Relaxed structures from a DFT study of these cases:
- interstitial H in NiAl (Pm-3m)
- a neutral Al vacancy in NiAl (Pm-3m); reconstructed, with one Ni atom moved from its own site to a site of Al
- H trapped at a vacancy of Al in NiAl (Pm-3m)
- a neutral Ni vacancy in NiAl (Pm-3m)
- H trapped at a vacancy of Ni in NiAl (Pm-3m)
- H migration by the interstitial mechanism in NiAl (Pm-3m)

They can include metastable forms, forms that only their symmetry keeps from distorting, and reference structures, such as a clean host or a free molecule. Many lattices were held, and may come from another functional. Learned potentials proposed many of the starting structures, and made any amorphous part.

A supercell (54 Al, 1 H and 54 Ni atoms), relaxed in r2SCAN:
109
Lattice="8.5857 0 8.5857 0 8.5857 8.5857 -8.5857 0 8.5857" pbc="T T T"
Ni -2.861 0 2.863
Ni 0.01 0.001 2.86
Ni 2.861 0.001 3.007
Al -1.43 1.43 4.292
Al 1.416 1.448 4.311
Ni -2.857 0 5.72
Ni -0.004 0 5.729
Ni 2.862 0 5.731
Ni 5.729 -0.001 5.729
Ni -0.005 2.867 5.73
Ni 2.863 2.867 5.728
Al -4.277 1.447 7.139
Al -1.431 1.431 7.156
Al 1.429 1.433 7.158
Al 4.295 1.433 7.156
Al -1.431 4.293 7.155
Al 1.433 4.294 7.155
Ni -5.725 0.001 8.444
Ni -2.87 0.002 8.589
Ni -0.001 -0.001 8.585
Ni 2.863 -0.001 8.57
Ni 5.723 -0.001 8.583
Ni -5.726 2.852 8.59
Ni -2.854 2.87 8.582
Ni 0 2.865 8.588
Ni 2.863 2.861 8.583
Ni 5.726 2.863 8.587
Ni -2.861 5.722 8.587
Ni -0.008 5.714 8.583
H -5.721 0 10.016
Al -1.428 1.428 10.017
Al 1.434 1.427 10.016
Al 4.29 1.428 10.016
Al 7.152 1.427 10.016
Al -7.182 1.455 10.016
Al -4.267 1.456 10.018
Al -4.295 4.296 10.016
Al -1.431 4.293 10.017
Al 1.435 4.289 10.017
Al 4.29 4.289 10.016
Al 1.407 7.13 10.017
Al -1.433 7.157 10.016
Ni -5.723 2.854 11.445
Ni -0.001 2.862 11.445
Ni 2.862 2.86 11.449
Ni 5.725 2.863 11.446
Ni -5.723 5.725 11.449
Ni -2.86 5.723 11.446
Ni 2.861 5.73 11.444
Ni 2.863 0 11.462
Ni -2.853 2.872 11.452
Ni 8.578 2.87 11.451
Ni -0.008 5.716 11.45
Ni 5.732 5.714 11.451
Al -4.276 1.446 12.896
Al -1.432 1.43 12.877
Al 1.429 1.433 12.876
Al 4.295 1.432 12.876
Al -7.154 4.292 12.877
Al -4.293 4.293 12.878
Al -1.43 4.293 12.878
Al 1.431 4.293 12.877
Al 4.292 4.293 12.878
Al 7.155 4.292 12.878
Al 1.416 7.139 12.895
Al 4.308 7.138 12.896
Al -4.29 7.154 12.876
Al -1.43 7.156 12.877
Ni 2.862 0 14.304
Ni -2.856 2.868 14.316
Ni -0.005 2.867 14.303
Ni 2.862 2.865 14.305
Ni 5.728 2.867 14.303
Ni -5.723 5.72 14.305
Ni -2.856 5.719 14.304
Ni -0.005 5.719 14.316
Ni 2.862 5.719 14.314
Ni 5.729 5.717 14.315
Ni 8.581 5.718 14.303
Al -1.43 1.429 15.741
Al 1.414 1.447 15.723
Al -4.294 4.294 15.742
Al -1.431 4.293 15.741
Al 1.432 4.292 15.741
Al 4.291 4.291 15.742
Al -7.171 7.138 15.723
Al -4.277 7.14 15.724
Al -1.432 7.156 15.742
Al 1.429 7.152 15.743
Al 4.295 7.152 15.742
Al 7.156 7.155 15.741
Ni -0.009 2.872 17.168
Ni -5.724 5.734 17.175
Ni -2.854 5.716 17.168
Ni -0.001 5.721 17.174
Ni 2.862 5.724 17.169
Ni -8.577 8.584 17.172
Al -1.432 4.293 18.603
Al 1.434 4.296 18.603
Al -4.269 7.129 18.604
Al -1.429 7.157 18.602
Al 1.434 7.158 18.602
Al 4.29 7.157 18.602
Ni -0.001 5.722 20.031
Ni -2.871 8.584 20.03
Ni 0 8.585 20.036
Al -1.433 7.155 21.463
Al 1.43 7.152 21.462
Ni -0.004 8.585 22.888

A supercell (53 Al, 1 H and 54 Ni atoms), relaxed in r2SCAN:
108
Lattice="8.5857 0 8.5857 0 8.5857 8.5857 -8.5857 0 8.5857" pbc="T T T"
Ni -2.852 0.009 2.871
Al -1.353 1.433 4.292
Ni 1.495 1.462 4.261
Ni -2.851 0.018 5.708
Ni -2.852 2.855 5.715
Ni -0.013 2.881 5.753
Ni 2.893 2.906 5.808
Al 1.433 1.435 7.092
Al -4.286 1.429 7.152
Al -1.433 1.436 7.161
Al 4.299 1.426 7.159
Al -1.436 4.289 7.16
Al 1.424 4.305 7.169
Ni -8.58 0.002 8.591
Ni -5.722 0.012 8.597
Ni -2.86 0.004 8.587
Ni 0.01 0.012 8.581
Ni 2.858 0.004 8.58
Ni 5.72 0.002 8.589
Ni -2.885 2.865 8.609
Ni 0.003 2.856 8.586
Ni 2.861 2.86 8.572
Ni -2.873 5.718 8.593
Ni -0.007 5.724 8.587
Al -1.431 1.427 10.015
Al 1.436 1.435 10.016
Al 4.294 1.436 10.022
Al 7.158 1.422 10.008
Al -4.317 1.453 10.037
Al -1.435 4.295 10.016
Al 1.434 4.293 10.017
Al 4.298 4.289 10.019
Al 1.425 7.141 10.007
Al -1.436 7.152 10.023
Al -7.122 1.423 10.092
Al -4.336 4.256 10.056
Ni -0.001 -0.001 11.45
Ni -0.019 2.87 11.442
Ni 2.863 2.873 11.44
Ni -2.886 5.702 11.447
Ni 2.894 8.5 11.405
Ni -0.012 8.556 11.434
Ni -2.888 0.03 11.462
Ni -2.842 2.852 11.461
Ni 5.757 2.857 11.454
Ni 0.001 5.723 11.455
Ni 2.863 5.736 11.452
H -7.055 2.594 11.723
Al -4.44 1.474 12.834
Al -1.432 1.429 12.883
Al 1.437 1.436 12.876
Al 4.294 1.438 12.873
Al -7.122 4.224 12.887
Al -4.319 4.275 12.858
Al -1.43 4.295 12.885
Al 1.435 4.293 12.877
Al 4.294 4.288 12.875
Al 7.159 4.304 12.888
Al -1.434 7.15 12.875
Al -4.286 7.16 12.883
Al 1.433 7.216 12.876
Al 4.301 7.152 12.884
Ni -2.878 0.02 14.29
Ni -2.888 2.85 14.281
Ni -0.001 2.862 14.314
Ni 2.866 2.867 14.329
Ni -8.581 5.724 14.309
Ni -5.723 5.715 14.299
Ni -2.861 5.722 14.307
Ni 0.01 5.729 14.299
Ni 2.858 5.731 14.304
Ni 5.722 5.721 14.309
Ni -5.72 8.58 14.316
Ni 0.001 8.58 14.313
Ni 2.866 8.574 14.319
Al -1.432 1.435 15.74
Al 1.428 1.425 15.738
Al -4.277 4.302 15.75
Al -1.425 4.285 15.737
Al 1.428 4.3 15.736
Al 4.295 4.293 15.739
Al -7.152 7.155 15.743
Al -4.289 7.161 15.737
Al -1.427 7.166 15.731
Al 1.436 7.154 15.743
Al 4.291 7.159 15.737
Al 7.148 7.16 15.739
Ni 2.848 2.853 17.149
Ni -2.853 2.861 17.172
Ni 0.033 2.851 17.195
Ni -5.715 5.729 17.168
Ni -2.853 5.728 17.169
Ni -0.004 5.737 17.159
Ni 2.875 5.717 17.179
Al -1.428 4.306 18.591
Al 1.453 4.308 18.591
Al -4.276 7.147 18.594
Al -1.425 7.162 18.61
Al 1.427 7.161 18.596
Al 4.295 7.158 18.603
Ni -0.037 2.906 19.992
Ni -2.853 5.724 20.033
Ni 0.032 5.703 20.046
Ni 2.848 5.749 20.046
Ni 2.865 8.568 20.032
Al -1.432 7.158 21.46
Al 1.427 7.161 21.472
Ni -0.003 8.585 22.896

A supercell (54 Al, 1 H and 53 Ni atoms), relaxed in r2SCAN:
108
Lattice="8.5857 0 8.5857 0 8.5857 8.5857 -8.5857 0 8.5857" pbc="T T T"
Al -1.433 1.442 4.297
Al 1.435 1.443 4.296
Ni -2.865 0.008 5.722
Ni 0.001 0.006 5.701
Ni 2.867 0.009 5.723
Ni -2.857 2.863 5.729
Ni 0.001 2.871 5.73
Ni 2.857 2.865 5.728
Al -1.436 4.302 7.148
Al 1.438 4.304 7.149
Al -4.29 1.441 7.152
Al -1.424 1.432 7.161
Al 1.425 1.433 7.161
Al 4.29 1.443 7.152
Ni -2.884 0.007 8.586
Ni 2.884 0.007 8.586
Ni -2.857 2.868 8.586
Ni 0.001 2.897 8.586
Ni 2.857 2.87 8.586
Ni 0.001 5.741 8.584
H -0.001 7.291 8.586
Al -7.186 1.396 9.986
Al -4.29 1.442 10.019
Al -1.424 1.433 10.011
Al 1.425 1.433 10.011
Al 4.29 1.442 10.02
Al 7.186 1.396 9.986
Al -4.295 4.293 10.009
Al -1.437 4.303 10.022
Al 1.438 4.304 10.023
Al 4.295 4.293 10.01
Al -1.445 7.181 10.029
Al 1.445 7.181 10.029
Ni -5.729 0.015 11.445
Ni -2.866 0.01 11.45
Ni 5.729 0.015 11.445
Ni -5.733 2.859 11.437
Ni -2.857 2.865 11.442
Ni 0 2.872 11.442
Ni 2.858 2.864 11.444
Ni 5.733 2.858 11.438
Ni -5.723 5.723 11.447
Ni 0.001 5.749 11.448
Ni 5.722 5.723 11.448
Ni -0.001 0.007 11.47
Ni 2.865 0.01 11.45
Ni -2.869 5.723 11.454
Ni 2.87 5.722 11.455
Ni 0.001 8.578 11.491
Al -4.293 1.44 12.879
Al -1.435 1.444 12.875
Al 1.434 1.443 12.875
Al 4.293 1.44 12.879
Al -7.161 4.293 12.876
Al -4.293 4.288 12.878
Al -1.425 4.293 12.881
Al 1.426 4.292 12.881
Al 4.294 4.286 12.879
Al 7.161 4.293 12.877
Al -4.293 7.163 12.879
Al -1.439 7.152 12.89
Al 1.442 7.152 12.891
Al 4.293 7.163 12.879
Ni -2.858 0.016 14.313
Ni 2.856 0.016 14.313
Ni 0 2.844 14.332
Ni -2.855 2.861 14.319
Ni 2.854 2.858 14.32
Ni -5.718 5.723 14.302
Ni -2.863 5.724 14.31
Ni 0.001 5.723 14.309
Ni 2.864 5.722 14.311
Ni 5.717 5.722 14.303
Al -4.291 4.294 15.748
Al -1.436 4.298 15.736
Al 1.436 4.297 15.737
Al 4.291 4.292 15.748
Al -7.141 7.183 15.728
Al -4.283 7.153 15.732
Al -1.427 7.161 15.743
Al 1.429 7.161 15.744
Al 4.283 7.152 15.733
Al 7.14 7.184 15.729
Al -1.401 1.398 15.772
Al 1.4 1.396 15.772
Ni -2.84 2.844 17.172
Ni 2.84 2.842 17.172
Ni 0 2.899 17.172
Ni -5.727 5.749 17.172
Ni -2.863 5.727 17.172
Ni 0 5.707 17.172
Ni 2.863 5.726 17.172
Ni 5.728 5.747 17.171
Ni -5.681 8.58 17.172
Ni 0.001 8.579 17.171
Ni 5.68 8.582 17.173
Al -1.436 4.297 18.607
Al 1.435 4.297 18.607
Al -4.283 7.152 18.612
Al -1.428 7.162 18.6
Al 1.428 7.162 18.6
Al 4.282 7.153 18.612
Ni 0 2.844 20.011
Ni 0 5.724 20.035
Al -1.441 7.152 21.452
Al 1.439 7.153 21.453
Ni -0.001 5.751 22.898
Ni -0.003 8.581 22.851
